Relaxed structures from a DFT study of these cases:
- bis(ethylbenzene)molybdenum adsorbed on a full inhibitor layer of ethanol (bound by EtOH → C2H5O* + ½ H2; 6.7 per nm²) on bare TiN(100)
- the reaction [C2H5O]* + Mo(PhEt)2 → [C2H5O]Mo(PhEt)* + PhEt (Mo(PhEt)2 = bis(ethylbenzene)molybdenum) at a full inhibitor layer of ethanol (bound by EtOH → C2H5O* + ½ H2; 6.7 per nm²) on bare TiN(100)
- the reaction Mo(PhEt)2 → Mo(PhEt)* + PhEt* (Mo(PhEt)2 = bis(ethylbenzene)molybdenum) at a full inhibitor layer of ethanol (bound by EtOH → C2H5O* + ½ H2; 6.7 per nm²) on bare TiN(100)
- the reaction Mo(PhEt)2 → C16H19Mo* + H* (by C-H scission, on the surface's metal atoms; Mo(PhEt)2 = bis(ethylbenzene)molybdenum) at a full inhibitor layer of ethanol (bound by EtOH → C2H5O* + ½ H2; 6.7 per nm²) on bare TiN(100)
- bis(ethylbenzene)molybdenum adsorbed on a full inhibitor layer of ethanol (bound by EtOH → C2H5O* + ½ H2; 6.7 per nm²), less one molecule per cell, on bare TiN(100)
- the reaction [C2H5O]* + Mo(PhEt)2 → [C2H5O]Mo(PhEt)* + PhEt (Mo(PhEt)2 = bis(ethylbenzene)molybdenum) at a full inhibitor layer of ethanol (bound by EtOH → C2H5O* + ½ H2; 6.7 per nm²), less one molecule per cell, on bare TiN(100)
- the reaction Mo(PhEt)2 → Mo(PhEt)* + PhEt* (Mo(PhEt)2 = bis(ethylbenzene)molybdenum) at a full inhibitor layer of ethanol (bound by EtOH → C2H5O* + ½ H2; 6.7 per nm²), less one molecule per cell, on bare TiN(100)

They can include metastable forms and reference structures, such as a clean host or a free molecule. Learned potentials proposed many of the starting structures, and made any amorphous part.

A slab (C40H80MoN80O12Ti80), relaxed in r2SCAN+rVV10 with the first 80 atoms held:
293
Lattice="13.3585 0 0 0 13.3585 0 0 0 30" pbc="T T F"
N 0 0 6
N 6.679 0 6
Ti 4.676 0.668 6
Ti 11.355 0.668 6
N 2.672 1.336 6
N 9.351 1.336 6
Ti 0.668 2.004 6
Ti 7.347 2.004 6
N 5.343 2.672 6
N 12.023 2.672 6
Ti 3.34 3.34 6
Ti 10.019 3.34 6
N 1.336 4.008 6
N 8.015 4.008 6
Ti 6.011 4.676 6
Ti 12.691 4.676 6
N 4.008 5.343 6
N 10.687 5.343 6
Ti 2.004 6.011 6
Ti 8.683 6.011 6
N 0 6.679 6
N 6.679 6.679 6
Ti 4.676 7.347 6
Ti 11.355 7.347 6
N 2.672 8.015 6
N 9.351 8.015 6
Ti 0.668 8.683 6
Ti 7.347 8.683 6
N 5.343 9.351 6
N 12.023 9.351 6
Ti 3.34 10.019 6
Ti 10.019 10.019 6
N 1.336 10.687 6
N 8.015 10.687 6
Ti 6.011 11.355 6
Ti 12.691 11.355 6
N 4.008 12.023 6
N 10.687 12.023 6
Ti 2.004 12.691 6
Ti 8.683 12.691 6
Ti 0 0 8.112
Ti 6.679 0 8.112
N 4.676 0.668 8.112
N 11.355 0.668 8.112
Ti 2.672 1.336 8.112
Ti 9.351 1.336 8.112
N 0.668 2.004 8.112
N 7.347 2.004 8.112
Ti 5.343 2.672 8.112
Ti 12.023 2.672 8.112
N 3.34 3.34 8.112
N 10.019 3.34 8.112
Ti 1.336 4.008 8.112
Ti 8.015 4.008 8.112
N 6.011 4.676 8.112
N 12.691 4.676 8.112
Ti 4.008 5.343 8.112
Ti 10.687 5.343 8.112
N 2.004 6.011 8.112
N 8.683 6.011 8.112
Ti 0 6.679 8.112
Ti 6.679 6.679 8.112
N 4.676 7.347 8.112
N 11.355 7.347 8.112
Ti 2.672 8.015 8.112
Ti 9.351 8.015 8.112
N 0.668 8.683 8.112
N 7.347 8.683 8.112
Ti 5.343 9.351 8.112
Ti 12.023 9.351 8.112
N 3.34 10.019 8.112
N 10.019 10.019 8.112
Ti 1.336 10.687 8.112
Ti 8.015 10.687 8.112
N 6.011 11.355 8.112
N 12.691 11.355 8.112
Ti 4.008 12.023 8.112
Ti 10.687 12.023 8.112
N 2.004 12.691 8.112
N 8.683 12.691 8.112
Ti 4.671 0.644 10.222
Ti 11.35 0.678 10.22
N 9.347 1.333 10.243
Ti 0.667 2.007 10.216
Ti 7.346 2.002 10.232
N 5.346 2.673 10.244
Ti 3.343 3.329 10.223
Ti 10.026 3.366 10.221
N 1.334 4.02 10.235
Ti 12.653 4.647 10.212
Ti 6.021 4.709 10.224
Ti 2.041 6.038 10.216
Ti 8.677 5.975 10.222
N 0.003 6.668 10.234
Ti 4.67 7.319 10.22
Ti 11.351 7.359 10.224
N 9.35 8.013 10.246
Ti 0.669 8.683 10.216
Ti 7.35 8.684 10.228
N 5.347 9.352 10.242
Ti 3.342 10.007 10.218
Ti 10.025 10.045 10.223
N 1.333 10.699 10.233
Ti 12.65 11.326 10.211
Ti 6.02 11.392 10.223
Ti 2.042 12.72 10.21
Ti 8.674 12.65 10.226
N 0.002 13.347 10.232
N 6.682 0.006 10.265
N 2.675 1.343 10.256
N 12.019 2.665 10.258
N 8.013 4 10.263
N 4.011 5.336 10.267
N 10.684 5.351 10.264
N 6.683 6.685 10.261
N 2.675 8.02 10.254
N 12.019 9.345 10.258
N 8.013 10.68 10.269
N 4.011 12.017 10.262
N 10.682 12.029 10.266
Ti 13.356 0.014 12.199
Ti 9.354 1.34 12.21
Ti 5.341 2.67 12.217
Ti 1.332 3.992 12.211
Ti 0 6.699 12.202
Ti 9.358 8.019 12.217
Ti 5.339 9.35 12.208
Ti 1.34 10.672 12.202
N 4.671 0.684 12.317
N 11.361 0.674 12.294
N 0.666 2.002 12.293
N 7.347 1.999 12.311
N 3.331 3.329 12.309
N 10.025 3.323 12.31
N 6.02 4.666 12.304
N 12.705 4.674 12.303
N 1.989 6.013 12.327
N 8.684 6.02 12.308
N 4.673 7.361 12.311
N 11.365 7.359 12.315
N 0.67 8.684 12.294
N 7.347 8.683 12.299
N 3.334 10.009 12.302
N 10.027 10.005 12.325
N 6.008 11.345 12.298
N 12.705 11.359 12.309
N 1.985 12.692 12.309
N 8.68 12.698 12.308
Ti 10.709 5.329 12.531
Ti 3.989 5.355 12.529
Ti 3.988 12.035 12.516
Ti 10.698 12.016 12.543
Ti 2.664 1.346 12.565
Ti 12.031 2.663 12.588
Ti 8.007 4.005 12.574
Ti 6.698 6.677 12.562
Ti 2.67 8.026 12.566
Ti 12.032 9.351 12.571
Ti 8.002 10.674 12.605
Ti 6.69 13.355 12.582
O 3.957 11.875 14.337
O 6.654 0.091 14.396
O 2.504 1.296 14.39
O 12.089 2.645 14.388
O 8.047 3.9 14.378
O 4.023 5.166 14.355
O 10.737 5.477 14.355
O 6.671 6.797 14.373
O 2.565 8.007 14.389
O 12.234 9.437 14.393
O 7.955 10.639 14.382
O 10.7 12.22 14.366
H 4.521 3.197 14.636
H 10.58 0.879 14.721
H 10.428 7.464 14.74
H 4.268 9.896 14.775
H 0.06 4.896 14.895
H 0.813 9.886 14.905
H 0.613 0.748 14.972
H 1.194 3.51 15.015
H 13.009 11.243 14.956
H 1.858 12.831 15.047
C 4.667 4.185 15.119
H 5.744 4.396 15.141
H 1.993 6.187 15.106
H 4.913 7.546 15.096
H 6.295 8.669 15.095
H 9.133 13.287 15.134
C 1.67 0.539 15.227
H 6.224 1.9 15.243
C 10.235 6.478 15.197
H 0.754 7.468 15.185
C 13.137 10.174 15.177
C 4.49 10.898 15.181
H 5.58 11.024 15.217
C 10.233 13.285 15.152
H 4.911 0.703 15.267
H 8.479 2.116 15.274
H 9.778 3.326 15.279
H 9.145 6.353 15.289
C 1.829 7.249 15.314
C 5.993 7.625 15.278
C 5.995 0.833 15.387
C 8.696 3.189 15.394
C 0.352 4.031 15.491
H 10.145 9.786 15.544
C 12.521 3.105 15.633
H 8.861 8.601 15.85
C 8.183 10.625 15.754
H 11.696 3.641 16.117
C 9.231 9.595 16.106
H 8.486 11.627 16.072
H 12.77 2.239 16.262
H 7.235 10.402 16.269
H 11.996 6.53 16.432
H 3.031 3.843 16.477
C 4.089 4.098 16.518
H 0.692 4.388 16.467
H 2.808 10.831 16.529
C 10.913 6.444 16.554
C 3.887 10.999 16.567
C 10.75 13.186 16.575
H 11.844 13.191 16.581
C 1.919 0.865 16.688
C 6.313 7.244 16.71
C 2.256 7.563 16.734
C 12.917 9.932 16.658
C 6.438 0.404 16.774
C 8.237 3.657 16.763
H 7.508 0.583 16.916
H 2.967 0.685 16.935
H 1.693 1.91 16.905
H 7.171 3.465 16.905
H 8.406 4.729 16.875
H 6.077 6.193 16.888
H 3.312 7.318 16.869
H 7.371 7.395 16.933
H 12.998 8.87 16.897
H 6.246 12.699 16.928
H 4.197 5.049 17.043
H 2.114 8.62 16.963
H 11.929 10.28 16.957
H 4.066 11.99 16.986
H 4.605 3.323 17.091
H 10.695 5.512 17.079
H 10.412 12.265 17.057
H 10.401 0.679 17.166
H 10.574 7.278 17.172
H 9.453 9.617 17.176
H 4.331 10.251 17.23
H 0.306 10.475 17.243
H 1.298 0.233 17.329
H 1.671 6.973 17.446
H 5.723 7.854 17.401
H 5.894 0.967 17.538
H 8.788 3.133 17.549
H 7.159 9.499 18.387
H 8.047 11.837 18.404
H 8.709 6.976 18.842
H 4.209 9.244 19.176
H 4.449 11.835 19.182
C 7.661 9.88 19.27
C 8.167 11.206 19.276
H 1.776 8.816 19.54
H 2.097 10.552 19.482
H 6.42 7.561 19.723
H 8.018 5.651 19.781
C 8.386 6.677 19.84
C 2.28 9.638 20.052
C 3.781 9.372 20.175
C 4.736 11.725 20.222
H 5.551 0.372 20.372
C 7.303 7.622 20.365
C 7.783 9.044 20.41
C 8.814 11.707 20.432
H 9.191 12.722 20.444
H 9.264 6.691 20.49
H 3.956 8.437 20.713
C 4.494 10.49 20.885
C 5.359 12.802 20.899
H 1.823 9.762 21.036
Mo 6.726 10.984 21.016
H 6.991 7.314 21.368
C 8.421 9.567 21.567
C 8.937 10.888 21.579
C 4.901 10.359 22.237
C 5.767 12.654 22.245
H 8.508 8.945 22.451
H 9.416 11.273 22.47
H 4.743 9.415 22.748
H 6.268 0.109 22.754
C 5.545 11.425 22.914
H 5.868 11.299 23.941

A slab (C40H80MoN80O12Ti80), relaxed in r2SCAN+rVV10 with the first 80 atoms held:
293
Lattice="13.3585 0 0 0 13.3585 0 0 0 30" pbc="T T F"
N 0 0 6
N 6.679 0 6
Ti 4.676 0.668 6
Ti 11.355 0.668 6
N 2.672 1.336 6
N 9.351 1.336 6
Ti 0.668 2.004 6
Ti 7.347 2.004 6
N 5.343 2.672 6
N 12.023 2.672 6
Ti 3.34 3.34 6
Ti 10.019 3.34 6
N 1.336 4.008 6
N 8.015 4.008 6
Ti 6.011 4.676 6
Ti 12.691 4.676 6
N 4.008 5.343 6
N 10.687 5.343 6
Ti 2.004 6.011 6
Ti 8.683 6.011 6
N 0 6.679 6
N 6.679 6.679 6
Ti 4.676 7.347 6
Ti 11.355 7.347 6
N 2.672 8.015 6
N 9.351 8.015 6
Ti 0.668 8.683 6
Ti 7.347 8.683 6
N 5.343 9.351 6
N 12.023 9.351 6
Ti 3.34 10.019 6
Ti 10.019 10.019 6
N 1.336 10.687 6
N 8.015 10.687 6
Ti 6.011 11.355 6
Ti 12.691 11.355 6
N 4.008 12.023 6
N 10.687 12.023 6
Ti 2.004 12.691 6
Ti 8.683 12.691 6
Ti 0 0 8.112
Ti 6.679 0 8.112
N 4.676 0.668 8.112
N 11.355 0.668 8.112
Ti 2.672 1.336 8.112
Ti 9.351 1.336 8.112
N 0.668 2.004 8.112
N 7.347 2.004 8.112
Ti 5.343 2.672 8.112
Ti 12.023 2.672 8.112
N 3.34 3.34 8.112
N 10.019 3.34 8.112
Ti 1.336 4.008 8.112
Ti 8.015 4.008 8.112
N 6.011 4.676 8.112
N 12.691 4.676 8.112
Ti 4.008 5.343 8.112
Ti 10.687 5.343 8.112
N 2.004 6.011 8.112
N 8.683 6.011 8.112
Ti 0 6.679 8.112
Ti 6.679 6.679 8.112
N 4.676 7.347 8.112
N 11.355 7.347 8.112
Ti 2.672 8.015 8.112
Ti 9.351 8.015 8.112
N 0.668 8.683 8.112
N 7.347 8.683 8.112
Ti 5.343 9.351 8.112
Ti 12.023 9.351 8.112
N 3.34 10.019 8.112
N 10.019 10.019 8.112
Ti 1.336 10.687 8.112
Ti 8.015 10.687 8.112
N 6.011 11.355 8.112
N 12.691 11.355 8.112
Ti 4.008 12.023 8.112
Ti 10.687 12.023 8.112
N 2.004 12.691 8.112
N 8.683 12.691 8.112
Ti 4.671 0.643 10.222
Ti 11.35 0.678 10.22
N 9.347 1.333 10.243
Ti 0.667 2.007 10.216
Ti 7.345 2.002 10.231
N 5.346 2.673 10.244
Ti 3.343 3.329 10.224
Ti 10.026 3.366 10.221
N 1.333 4.02 10.235
Ti 12.653 4.647 10.213
Ti 6.02 4.709 10.223
Ti 2.041 6.038 10.216
Ti 8.676 5.975 10.221
N 0.003 6.669 10.234
Ti 4.668 7.319 10.22
Ti 11.352 7.36 10.223
N 9.349 8.013 10.245
Ti 0.669 8.683 10.216
Ti 7.35 8.684 10.227
N 5.346 9.352 10.242
Ti 3.342 10.008 10.218
Ti 10.026 10.045 10.222
N 1.333 10.699 10.233
Ti 12.65 11.326 10.211
Ti 6.02 11.392 10.223
Ti 2.043 12.72 10.21
Ti 8.674 12.65 10.225
N 0.002 13.348 10.232
N 6.682 0.006 10.265
N 2.675 1.342 10.257
N 12.019 2.666 10.258
N 8.013 4 10.263
N 4.011 5.336 10.267
N 10.684 5.351 10.264
N 6.683 6.685 10.261
N 2.675 8.02 10.255
N 12.02 9.345 10.258
N 8.012 10.68 10.269
N 4.011 12.016 10.263
N 10.682 12.029 10.266
Ti 13.356 0.014 12.199
Ti 9.354 1.34 12.21
Ti 5.341 2.669 12.217
Ti 1.332 3.992 12.212
Ti 0 6.699 12.202
Ti 9.357 8.019 12.216
Ti 5.339 9.35 12.209
Ti 1.339 10.672 12.202
N 4.671 0.683 12.318
N 11.36 0.674 12.295
N 0.665 2.002 12.293
N 7.347 1.999 12.31
N 3.331 3.329 12.309
N 10.025 3.324 12.31
N 6.019 4.665 12.304
N 12.704 4.675 12.304
N 1.988 6.013 12.328
N 8.683 6.02 12.305
N 4.671 7.362 12.311
N 11.364 7.36 12.314
N 0.669 8.684 12.296
N 7.347 8.682 12.299
N 3.333 10.01 12.304
N 10.028 10.005 12.323
N 6.007 11.344 12.299
N 12.705 11.359 12.31
N 1.985 12.692 12.309
N 8.681 12.698 12.308
Ti 10.707 5.33 12.529
Ti 3.988 5.355 12.532
Ti 3.988 12.035 12.524
Ti 10.699 12.016 12.541
Ti 2.665 1.346 12.564
Ti 12.03 2.664 12.589
Ti 8.007 4.005 12.572
Ti 6.696 6.676 12.556
Ti 2.669 8.026 12.568
Ti 12.031 9.351 12.573
Ti 8.005 10.673 12.602
Ti 6.69 13.353 12.582
O 3.956 11.875 14.346
O 6.655 0.092 14.394
O 2.499 1.292 14.388
O 12.087 2.648 14.389
O 8.049 3.901 14.376
O 4.024 5.167 14.358
O 10.73 5.491 14.353
O 6.665 6.792 14.367
O 2.563 8.006 14.391
O 12.225 9.436 14.397
O 7.966 10.636 14.379
O 10.703 12.218 14.364
H 4.532 3.201 14.638
H 10.582 0.875 14.73
H 10.411 7.482 14.72
H 4.23 9.887 14.762
H 0.07 4.892 14.894
H 0.805 9.879 14.911
H 0.602 0.761 14.963
H 1.194 3.5 15.02
H 13.006 11.241 14.957
H 1.832 12.828 15.024
C 4.672 4.188 15.122
H 5.748 4.406 15.145
H 1.996 6.185 15.109
H 4.928 7.58 15.101
H 6.331 8.677 15.072
H 9.132 13.282 15.128
C 1.656 0.536 15.217
H 6.234 1.913 15.221
C 10.235 6.499 15.191
H 0.754 7.464 15.189
C 13.13 10.171 15.18
C 4.467 10.878 15.183
H 5.558 10.986 15.222
C 10.232 13.279 15.153
H 4.915 0.722 15.262
H 8.481 2.115 15.268
H 9.787 3.317 15.257
H 9.149 6.367 15.305
C 1.83 7.247 15.318
C 6.011 7.641 15.269
C 6 0.849 15.379
C 8.706 3.187 15.385
C 0.355 4.027 15.493
C 12.518 3.108 15.634
H 10.134 9.865 15.667
C 8.136 10.647 15.758
H 8.872 8.645 15.915
H 11.694 3.651 16.115
H 8.391 11.663 16.075
C 9.194 9.654 16.179
H 7.176 10.397 16.235
H 12.761 2.243 16.266
H 12.024 6.555 16.383
H 3.039 3.83 16.481
C 4.095 4.096 16.521
H 0.694 4.385 16.469
C 10.943 6.486 16.533
H 2.775 10.89 16.514
C 3.864 10.961 16.571
C 10.74 13.169 16.579
H 11.833 13.184 16.593
C 1.911 0.841 16.68
C 6.345 7.266 16.699
C 2.258 7.562 16.738
C 12.908 9.934 16.662
C 6.444 0.432 16.768
C 8.266 3.659 16.758
H 2.956 0.639 16.924
H 7.514 0.606 16.908
H 1.703 1.887 16.908
H 7.2 3.477 16.914
H 8.446 4.73 16.865
H 6.028 6.243 16.912
H 3.317 7.327 16.868
H 7.421 7.33 16.875
H 12.979 8.871 16.902
H 6.247 12.73 16.933
H 4.192 5.049 17.046
H 2.106 8.616 16.971
H 11.921 10.292 16.958
H 10.409 12.237 17.042
H 4.619 3.327 17.096
H 10.727 5.569 17.086
H 10.631 7.338 17.14
H 4.124 11.903 17.059
H 10.376 0.65 17.178
H 4.225 10.135 17.19
H 0.3 10.473 17.246
H 1.28 0.213 17.314
H 9.338 9.7 17.263
H 1.682 6.963 17.449
H 5.845 7.942 17.398
H 5.905 1.002 17.53
H 8.822 3.131 17.538
H 6.439 10.327 18.271
H 8.41 11.85 18.466
H 8.785 7.606 18.582
H 10.733 9.106 19.037
C 6.741 10.698 19.245
H 6.562 6.79 19.428
H 4.87 8.818 19.364
H 3.53 10.969 19.409
C 7.862 11.558 19.353
H 8.286 4.961 19.496
C 9.002 7.919 19.597
C 10.105 8.769 19.854
H 6.711 4.385 20.049
H 2.633 9.617 20.111
C 3.509 10.257 20.235
C 7.534 5.064 20.281
C 4.794 9.426 20.271
C 7.042 6.51 20.37
C 6.017 10.287 20.395
C 8.268 12.029 20.626
C 8.164 7.466 20.653
Mo 8.222 9.752 20.701
H 9.134 12.674 20.715
H 4.757 8.727 21.113
H 7.986 4.745 21.222
H 6.283 6.601 21.153
C 10.378 9.192 21.177
H 3.39 10.824 21.16
H 11.211 9.855 21.374
C 6.437 10.769 21.665
C 7.55 11.637 21.783
C 8.462 7.884 21.977
C 9.555 8.746 22.242
H 5.904 10.451 22.555
H 7.828 7.552 22.792
H 7.867 11.981 22.76
H 9.762 9.063 23.256

A slab (C24H60N80O12Ti80), relaxed in r2SCAN+rVV10 with the first 80 atoms held:
256
Lattice="13.3585 0 0 0 13.3585 0 0 0 25" pbc="T T F"
N 0 0 6
N 6.679 0 6
Ti 4.676 0.668 6
Ti 11.355 0.668 6
N 2.672 1.336 6
N 9.351 1.336 6
Ti 0.668 2.004 6
Ti 7.347 2.004 6
N 5.343 2.672 6
N 12.023 2.672 6
Ti 3.34 3.34 6
Ti 10.019 3.34 6
N 1.336 4.008 6
N 8.015 4.008 6
Ti 6.011 4.676 6
Ti 12.691 4.676 6
N 4.008 5.343 6
N 10.687 5.343 6
Ti 2.004 6.011 6
Ti 8.683 6.011 6
N 0 6.679 6
N 6.679 6.679 6
Ti 4.676 7.347 6
Ti 11.355 7.347 6
N 2.672 8.015 6
N 9.351 8.015 6
Ti 0.668 8.683 6
Ti 7.347 8.683 6
N 5.343 9.351 6
N 12.023 9.351 6
Ti 3.34 10.019 6
Ti 10.019 10.019 6
N 1.336 10.687 6
N 8.015 10.687 6
Ti 6.011 11.355 6
Ti 12.691 11.355 6
N 4.008 12.023 6
N 10.687 12.023 6
Ti 2.004 12.691 6
Ti 8.683 12.691 6
Ti 0 0 8.112
Ti 6.679 0 8.112
N 4.676 0.668 8.112
N 11.355 0.668 8.112
Ti 2.672 1.336 8.112
Ti 9.351 1.336 8.112
N 0.668 2.004 8.112
N 7.347 2.004 8.112
Ti 5.343 2.672 8.112
Ti 12.023 2.672 8.112
N 3.34 3.34 8.112
N 10.019 3.34 8.112
Ti 1.336 4.008 8.112
Ti 8.015 4.008 8.112
N 6.011 4.676 8.112
N 12.691 4.676 8.112
Ti 4.008 5.343 8.112
Ti 10.687 5.343 8.112
N 2.004 6.011 8.112
N 8.683 6.011 8.112
Ti 0 6.679 8.112
Ti 6.679 6.679 8.112
N 4.676 7.347 8.112
N 11.355 7.347 8.112
Ti 2.672 8.015 8.112
Ti 9.351 8.015 8.112
N 0.668 8.683 8.112
N 7.347 8.683 8.112
Ti 5.343 9.351 8.112
Ti 12.023 9.351 8.112
N 3.34 10.019 8.112
N 10.019 10.019 8.112
Ti 1.336 10.687 8.112
Ti 8.015 10.687 8.112
N 6.011 11.355 8.112
N 12.691 11.355 8.112
Ti 4.008 12.023 8.112
Ti 10.687 12.023 8.112
N 2.004 12.691 8.112
N 8.683 12.691 8.112
Ti 4.671 0.642 10.223
Ti 11.35 0.678 10.219
N 9.347 1.333 10.243
Ti 0.667 2.007 10.216
Ti 7.345 2.002 10.232
N 5.346 2.673 10.245
Ti 3.343 3.329 10.223
Ti 10.026 3.366 10.22
N 1.334 4.02 10.235
Ti 12.653 4.647 10.212
Ti 6.02 4.71 10.224
Ti 2.042 6.039 10.216
Ti 8.676 5.976 10.223
N 0.003 6.669 10.234
Ti 4.67 7.319 10.221
Ti 11.351 7.36 10.223
N 9.349 8.014 10.246
Ti 0.669 8.683 10.216
Ti 7.35 8.685 10.229
N 5.347 9.352 10.244
Ti 3.343 10.008 10.219
Ti 10.024 10.045 10.223
N 1.333 10.699 10.233
Ti 12.65 11.325 10.211
Ti 6.021 11.391 10.225
Ti 8.673 12.648 10.226
Ti 2.043 12.719 10.21
N 0.003 13.347 10.232
N 6.682 0.005 10.265
N 2.675 1.342 10.256
N 12.019 2.666 10.257
N 8.013 4 10.263
N 4.011 5.336 10.267
N 10.684 5.351 10.264
N 6.683 6.686 10.261
N 2.675 8.02 10.254
N 12.019 9.345 10.258
N 8.012 10.679 10.268
N 4.012 12.016 10.263
N 10.682 12.028 10.266
Ti 13.356 0.014 12.199
Ti 9.354 1.339 12.211
Ti 5.341 2.67 12.218
Ti 1.332 3.992 12.211
Ti 0 6.699 12.202
Ti 9.358 8.019 12.218
Ti 5.34 9.35 12.211
Ti 1.339 10.672 12.203
N 4.67 0.683 12.318
N 11.361 0.674 12.293
N 0.665 2.002 12.292
N 7.347 1.999 12.31
N 3.331 3.329 12.308
N 10.025 3.323 12.309
N 6.02 4.666 12.304
N 12.704 4.675 12.303
N 1.989 6.013 12.326
N 8.683 6.02 12.306
N 4.673 7.362 12.312
N 11.364 7.36 12.314
N 0.669 8.684 12.294
N 7.347 8.683 12.303
N 3.334 10.009 12.304
N 10.026 10.006 12.325
N 6.009 11.343 12.302
N 12.705 11.359 12.308
N 1.985 12.691 12.309
N 8.68 12.696 12.309
Ti 10.708 5.33 12.532
Ti 3.988 5.355 12.533
Ti 3.988 12.033 12.532
Ti 10.699 12.016 12.542
Ti 2.665 1.346 12.565
Ti 12.03 2.663 12.589
Ti 8.007 4.005 12.574
Ti 6.696 6.677 12.571
Ti 2.67 8.026 12.57
Ti 12.031 9.351 12.573
Ti 8.004 10.672 12.623
Ti 6.69 13.354 12.583
O 3.957 11.869 14.348
O 6.652 0.092 14.393
O 2.499 1.293 14.387
O 12.087 2.649 14.387
O 8.05 3.9 14.375
O 4.025 5.164 14.355
O 10.733 5.489 14.353
O 6.665 6.795 14.375
O 2.561 8 14.388
O 12.23 9.442 14.392
O 7.963 10.636 14.398
O 10.7 12.222 14.362
H 4.526 3.196 14.632
H 10.573 0.881 14.71
H 10.401 7.472 14.745
H 4.239 9.892 14.806
H 0.05 4.902 14.903
H 0.812 9.89 14.893
H 13.009 11.249 14.948
H 0.599 0.764 14.957
H 1.185 3.516 15.02
H 1.831 12.834 15.038
C 4.667 4.181 15.12
H 5.743 4.396 15.148
H 1.983 6.179 15.098
H 6.345 8.661 15.132
H 9.132 13.284 15.132
C 10.231 13.288 15.146
C 1.652 0.543 15.219
H 6.228 1.91 15.224
C 10.217 6.482 15.198
H 0.747 7.464 15.179
H 4.942 7.566 15.151
C 13.138 10.18 15.171
C 4.47 10.892 15.21
H 5.56 11.006 15.247
H 4.915 0.713 15.272
H 8.481 2.111 15.26
H 9.78 3.319 15.271
H 9.13 6.344 15.285
C 1.822 7.241 15.311
C 6.027 7.622 15.312
C 5.999 0.845 15.383
C 8.699 3.183 15.388
C 0.343 4.035 15.497
C 12.513 3.107 15.635
H 10.142 9.855 15.65
C 8.148 10.642 15.779
H 8.881 8.638 15.914
H 11.685 3.641 16.116
H 8.413 11.655 16.095
C 9.21 9.644 16.176
H 12.761 2.241 16.263
H 7.195 10.394 16.269
H 11.973 6.564 16.439
H 3.026 3.826 16.468
C 4.083 4.087 16.515
H 0.682 4.39 16.474
H 2.776 10.896 16.538
C 10.893 6.447 16.555
C 3.862 11.007 16.593
C 10.755 13.197 16.567
H 11.848 13.196 16.566
C 1.897 0.865 16.68
C 6.374 7.211 16.73
C 2.249 7.549 16.732
C 12.926 9.94 16.653
C 6.454 0.431 16.77
C 8.241 3.643 16.758
H 7.524 0.613 16.902
H 2.942 0.671 16.932
H 1.683 1.912 16.897
H 7.175 3.451 16.9
H 8.41 4.714 16.875
H 6.073 6.178 16.91
H 3.305 7.304 16.863
H 7.448 7.286 16.909
H 13.002 8.878 16.891
H 6.265 12.728 16.936
H 4.182 5.037 17.043
H 2.106 8.604 16.965
H 11.941 10.293 16.957
H 4.085 11.978 17.037
H 4.6 3.315 17.091
H 10.699 5.5 17.063
H 10.414 12.281 17.054
H 10.412 0.694 17.154
H 10.528 7.259 17.187
H 4.254 10.225 17.248
H 0.32 10.481 17.232
H 1.266 0.241 17.318
H 9.384 9.679 17.255
H 1.667 6.955 17.441
H 5.86 7.854 17.449
H 5.915 1.002 17.531
H 8.791 3.114 17.541
